Relaxed structures: Ti5Pt3

In Ti5Pt3, every Ti atom was replaced by V, Zr or Hf. Each began in the structure of Ti5Pt3, and the atoms and the lattice relaxed within its symmetry.

Ti5Pt3 (P-4m2), relaxed in r2SCAN-L (VASP):
{"group": "P-4m2", "cell": {"a": 4.982, "c": 5.078}, "sites": [["Pt", "1d", 0, 0, 0.5], ["Pt", "2g", 0, 0.5, 0.7813], ["Ti", "1a", 0, 0, 0], ["Ti", "4k", 0.2535, 0.5, 0.2649]]}

V5Pt3 (P-4m2), relaxed in r2SCAN-L (VASP):
{"group": "P-4m2", "cell": {"a": 4.757, "c": 5.009}, "sites": [["Pt", "1d", 0, 0, 0.5], ["Pt", "2g", 0, 0.5, 0.7846], ["V", "1a", 0, 0, 0], ["V", "4k", 0.249, 0.5, 0.2753]]}

V5Pt3 (P-4m2), relaxed in HSE06 (our DFT code):
{"group": "P-4m2", "cell": {"a": 4.673, "c": 5.058}, "sites": [["Pt", "1d", 0, 0, 0.5], ["Pt", "2g", 0, 0.5, 0.7892], ["V", "1a", 0, 0, 0], ["V", "4k", 0.2419, 0.5, 0.2829]]}

Zr5Pt3 (P-4m2), relaxed in r2SCAN-L (VASP):
{"group": "P-4m2", "cell": {"a": 5.361, "c": 5.374}, "sites": [["Pt", "1d", 0, 0, 0.5], ["Pt", "2g", 0, 0.5, 0.7794], ["Zr", "1a", 0, 0, 0], ["Zr", "4k", 0.2505, 0.5, 0.2643]]}

Zr5Pt3 (P-4m2), relaxed in HSE06 (our DFT code):
{"group": "P-4m2", "cell": {"a": 5.328, "c": 5.337}, "sites": [["Pt", "1d", 0, 0, 0.5], ["Pt", "2g", 0, 0.5, 0.779], ["Zr", "1a", 0, 0, 0], ["Zr", "4k", 0.2508, 0.5, 0.2641]]}

Hf5Pt3 (P-4m2), relaxed in r2SCAN-L (VASP):
{"group": "P-4m2", "cell": {"a": 5.327, "c": 5.284}, "sites": [["Hf", "1a", 0, 0, 0], ["Hf", "4k", 0.2516, 0.5, 0.2624], ["Pt", "1d", 0, 0, 0.5], ["Pt", "2g", 0, 0.5, 0.7795]]}

Hf5Pt3 (P-4m2), relaxed in HSE06 (our DFT code):
{"group": "P-4m2", "cell": {"a": 5.316, "c": 5.28}, "sites": [["Hf", "1a", 0, 0, 0], ["Hf", "4k", 0.2516, 0.5, 0.2628], ["Pt", "1d", 0, 0, 0.5], ["Pt", "2g", 0, 0.5, 0.7793]]}

Hf5Pt3 (P-4m2), held on the lattice of Ti5Pt3, relaxed in r2SCAN-L (VASP):
{"group": "P-4m2", "cell": {"a": 4.981, "c": 5.079}, "sites": [["Hf", "1a", 0, 0, 0], ["Hf", "4k", 0.25, 0.5, 0.2614], ["Pt", "1d", 0, 0, 0.5], ["Pt", "2g", 0, 0.5, 0.7706]]}

Hf5Pt3 (P-4m2), held on the lattice of Ti5Pt3, relaxed in HSE06 (our DFT code):
{"group": "P-4m2", "cell": {"a": 4.947, "c": 5.063}, "sites": [["Hf", "1a", 0, 0, 0], ["Hf", "4k", 0.25, 0.5, 0.2617], ["Pt", "1d", 0, 0, 0.5], ["Pt", "2g", 0, 0.5, 0.7705]]}
